Relaxed structures: Im-3m Cr(111) on P4/mbm YB4(100)

2 cells of Cr(111) on 1 of YB4(100), with [10-1] along [001]; the film is strained by −1.8% and −3.8% in the plane and +3.1% along its normal. The learned potential PET-MAD placed the film on the substrate, for up to three pairs of terminations. DFT then relaxed up to 6 Å on each side of the interface, with the rest of the substrate held and the rest of the film rigid, and the same atoms of each slab alone.

The interface (B32Cr28Y8), relaxed in r2SCAN+rVV10:
68
Lattice="4.0133 0 0 0 7.0959 0 0 0 38.4" pbc="T T F"
Y 4.008 1.333 6.574
B 2.003 3.116 6.552
B 2.007 6.424 7.348
B 2.005 4.752 7.382
B 0.814 3.529 7.73
B 3.195 3.53 7.731
B 2.003 2.279 8.123
B 2.002 0.596 8.409
B 2.005 3.784 9.02
Y 4.012 5.738 9.031
Y 4.012 2.272 10.028
B 2.007 0.262 10.102
B 2.007 4.177 10.695
B 2.006 5.851 11.066
B 0.811 0.001 11.327
B 3.203 0 11.328
B 2.007 1.249 11.6
B 2.007 2.929 11.946
Y 0 4.841 12.62
B 2.007 6.823 12.576
Y 0 1.293 13.582
B 2.007 3.275 13.626
B 2.007 6.477 14.257
B 2.007 4.793 14.587
B 0.812 3.542 14.847
B 3.201 3.542 14.847
B 2.007 2.297 15.153
B 2.007 0.604 15.565
B 2.007 3.828 16.076
Y 0 5.792 16.15
Y 0 2.175 17.064
B 2.007 0.258 17.333
B 2.007 4.222 17.691
B 2.007 5.86 18.219
B 2.007 1.363 18.62
B 0.852 0.003 18.825
B 3.161 0.003 18.825
B 2.007 2.979 18.917
Y 0 4.606 19.234
B 2.007 0.775 20.228
Cr 0.001 2.024 20.314
Cr 2.007 5.794 20.641
Cr 2.007 3.191 21.27
Cr 0.001 6.888 21.35
Cr 0.001 4.421 22.199
Cr 2.007 0.934 22.323
Cr 0.001 2.095 23.076
Cr 2.007 5.621 23.079
Cr 2.007 3.266 23.949
Cr 0.001 6.807 23.95
Cr 2.007 0.895 24.82
Cr 0.001 4.44 24.795
Cr 0.001 2.075 25.671
Cr 2.007 5.621 25.67
Cr 2.007 3.256 26.517
Cr 0.001 6.804 26.517
Cr 2.007 0.89 27.396
Cr 0.001 4.438 27.396
Cr 0.001 2.073 28.274
Cr 2.007 5.621 28.274
Cr 2.007 3.256 29.152
Cr 0.001 6.804 29.152
Cr 2.007 0.89 30.03
Cr 0.001 4.438 30.03
Cr 0.001 2.073 30.909
Cr 2.007 5.621 30.909
Cr 2.007 3.256 31.787
Cr 0.001 6.804 31.787

The strained slab of Im-3m Cr(111) alone (Cr28), relaxed in r2SCAN+rVV10:
28
Lattice="4.0133 0 0 0 7.0959 0 0 0 25.6" pbc="T T F"
Cr 0.003 2.037 7.147
Cr 2.01 5.585 7.147
Cr 2.01 3.221 8.104
Cr 0.003 6.769 8.104
Cr 2.01 0.855 8.841
Cr 0.003 4.403 8.841
Cr 0.003 2.035 9.788
Cr 2.01 5.583 9.788
Cr 2.01 3.22 10.643
Cr 0.003 6.767 10.643
Cr 2.01 0.852 11.508
Cr 0.003 4.4 11.508
Cr 0.003 2.035 12.383
Cr 2.01 5.582 12.383
Cr 2.01 3.216 13.239
Cr 0.003 6.764 13.239
Cr 2.01 0.851 14.117
Cr 0.003 4.399 14.117
Cr 0.003 2.034 14.996
Cr 2.01 5.582 14.996
Cr 2.01 3.216 15.874
Cr 0.003 6.764 15.874
Cr 2.01 0.851 16.752
Cr 0.003 4.399 16.752
Cr 0.003 2.034 17.631
Cr 2.01 5.582 17.631
Cr 2.01 3.216 18.509
Cr 0.003 6.764 18.509
